Relaxed structures from a DFT study of gaseous TiCl(OH)3; name: chlorotrihydroxotitanium

They can include metastable forms and fragments. An ion may have rearranged or come apart. Learned potentials proposed many of the starting structures.

The neutral form of TiCl(OH)3 (1 Cl, 3 H, 3 O and 1 Ti atoms, singlet), relaxed in ωB97X-D3(BJ):
8
pbc="F F F"
Ti 0.088 -0.057 0.31
Cl 0.676 -0.443 2.418
O -1.68 0.152 0.215
H -2.386 -0.402 -0.123
O 0.894 1.424 -0.271
H 0.574 2.307 -0.465
O 0.58 -1.437 -0.705
H 1.254 -1.544 -1.379

The cation of TiCl(OH)3 (1 Cl, 3 H, 3 O and 1 Ti atoms, charge +1, doublet), relaxed in ωB97X-D3(BJ):
8
pbc="F F F"
Ti -0.065 0.09 0.14
Cl 0.984 -0.961 1.893
O -1.773 0.228 0.256
H -2.732 0.314 0.246
O 0.799 1.446 -0.487
H 0.868 2.341 -0.839
O 0.533 -1.576 -0.429
H 1.385 -1.882 -0.779

The anion of TiCl(OH)3 (1 Cl, 3 H, 3 O and 1 Ti atoms, charge -1, doublet), relaxed in ωB97X-D3(BJ):
8
pbc="F F F"
Ti -0.117 -0.261 -0.023
Cl 0.621 -0.328 2.253
O -2.002 -0.313 -0.117
H -2.545 0.387 0.251
O 0.494 1.517 -0.419
H 0.923 1.933 0.334
O 0.84 -1.505 -1.073
H 1.786 -1.431 -1.206
